Relaxed structures from a DFT study of SiHBr adsorbed on Si/Ti-terminated C54-TiSi2(131) (axes a < b < c)

They can include metastable forms and reference structures, such as a clean host or a free molecule. Learned potentials proposed many of the starting structures, and made any amorphous part.

A slab (BrHSi49Ti24), relaxed in rev-vdW-DF2 with the first 36 atoms held:
75
Lattice="11.2998 0 0 -0.3276 9.7828 0 0 0 22.5" pbc="T T F"
Ti 2.534 0.134 6.02
Si -0.004 1.211 6
Si 8.731 2.317 6.04
Ti 6.192 3.394 6.02
Si 3.653 4.472 6
Si 1.088 5.578 6.04
Ti 9.849 6.655 6.02
Si 7.311 7.733 6
Si 4.746 8.839 6.04
Si 6.667 0.95 6.576
Si 4.103 2.057 6.615
Ti 1.564 3.134 6.596
Si 10.325 4.211 6.576
Si 7.76 5.317 6.615
Ti 5.221 6.395 6.596
Si 2.682 7.472 6.576
Si 0.117 8.578 6.615
Ti 8.879 9.656 6.596
Si 4.083 0.167 8.302
Si 1.518 1.274 8.342
Ti 10.279 2.351 8.322
Si 7.74 3.428 8.302
Si 5.175 4.535 8.342
Ti 2.636 5.612 8.322
Si 0.098 6.689 8.302
Si 8.832 7.796 8.342
Ti 6.294 8.873 8.322
Si 8.189 1.013 8.918
Ti 5.651 2.09 8.898
Si 3.112 3.168 8.878
Si 0.547 4.274 8.918
Ti 9.308 5.351 8.898
Si 6.769 6.428 8.878
Si 4.204 7.535 8.918
Ti 1.666 8.612 8.898
Si 10.427 9.69 8.878
Si 5.636 0.223 10.618
Si 0.492 2.399 10.589
Si 4.178 5.652 10.623
Si 7.838 8.892 10.599
Ti 3.045 1.348 10.746
Si 9.247 3.521 10.684
Ti 6.715 4.588 10.66
Si 1.614 6.794 10.698
Ti 10.362 7.85 10.675
Ti 9.731 1.03 11.183
Si 7.229 2.136 11.188
Ti 2.09 4.305 11.212
Si 10.883 5.415 11.172
Ti 5.745 7.56 11.229
Si 3.248 8.679 11.192
Si 0.94 0 11.274
Si 4.633 3.268 11.328
Si 8.262 6.52 11.279
Ti 7.17 0.229 12.855
Si 4.806 1.181 12.911
Si 1.807 2.458 12.943
Ti 10.755 3.547 12.876
Si 8.331 4.532 12.861
Ti 3.141 6.839 12.906
Si 9.288 8.97 12.948
Si 5.653 5.717 12.997
Si 0.691 7.827 12.953
Ti 2.561 0.071 13.418
Si 11.176 1.052 13.511
Si 8.758 2.053 13.488
Si 3.557 4.428 13.477
Si 1.047 5.4 13.5
Ti 9.855 6.514 13.454
Si 7.278 7.542 13.515
Ti 6.214 3.233 13.625
Si 4.804 8.601 13.603
Si 3.603 2.354 14.607
Br 6.494 3.526 16.006
H 3.524 2.33 16.101

A slab (BrHSi49Ti24), relaxed in rev-vdW-DF2 with the first 36 atoms held:
75
Lattice="11.2998 0 0 -0.3276 9.7828 0 0 0 22.5" pbc="T T F"
Ti 2.534 0.134 6.02
Si -0.004 1.211 6
Si 8.731 2.317 6.04
Ti 6.192 3.394 6.02
Si 3.653 4.472 6
Si 1.088 5.578 6.04
Ti 9.849 6.655 6.02
Si 7.311 7.733 6
Si 4.746 8.839 6.04
Si 6.667 0.95 6.576
Si 4.103 2.057 6.615
Ti 1.564 3.134 6.596
Si 10.325 4.211 6.576
Si 7.76 5.317 6.615
Ti 5.221 6.395 6.596
Si 2.682 7.472 6.576
Si 0.117 8.578 6.615
Ti 8.879 9.656 6.596
Si 4.083 0.167 8.302
Si 1.518 1.274 8.342
Ti 10.279 2.351 8.322
Si 7.74 3.428 8.302
Si 5.175 4.535 8.342
Ti 2.636 5.612 8.322
Si 0.098 6.689 8.302
Si 8.832 7.796 8.342
Ti 6.294 8.873 8.322
Si 8.189 1.013 8.918
Ti 5.651 2.09 8.898
Si 3.112 3.168 8.878
Si 0.547 4.274 8.918
Ti 9.308 5.351 8.898
Si 6.769 6.428 8.878
Si 4.204 7.535 8.918
Ti 1.666 8.612 8.898
Si 10.427 9.69 8.878
Si 5.652 0.202 10.583
Si 0.49 2.396 10.597
Si 4.166 5.656 10.633
Si 7.845 8.892 10.603
Ti 3.041 1.333 10.692
Si 9.244 3.528 10.69
Ti 6.695 4.588 10.681
Si 1.603 6.8 10.709
Ti 10.359 7.858 10.69
Ti 9.715 1.045 11.212
Si 7.225 2.143 11.174
Ti 2.08 4.308 11.232
Si 10.875 5.416 11.173
Ti 5.749 7.549 11.224
Si 3.242 8.681 11.201
Si 0.942 0.011 11.294
Si 4.613 3.252 11.285
Si 8.264 6.515 11.278
Si 4.781 1.151 12.741
Ti 7.167 0.242 12.845
Si 1.827 2.447 12.908
Ti 10.758 3.559 12.888
Si 8.304 4.532 12.917
Ti 3.139 6.859 12.915
Si 5.657 5.72 13.033
Si 0.693 7.872 12.967
Si 9.309 8.984 12.974
Ti 2.595 0.106 13.549
Si 11.166 1.08 13.54
Si 8.717 2.108 13.512
Ti 6.18 3.188 13.538
Si 3.555 4.468 13.482
Si 1.033 5.434 13.49
Ti 9.856 6.527 13.454
Si 7.286 7.553 13.5
Si 4.839 8.586 13.588
Si 3.872 2.398 14.505
H 5.275 2.605 15.281
Br 2.978 0.875 16.146
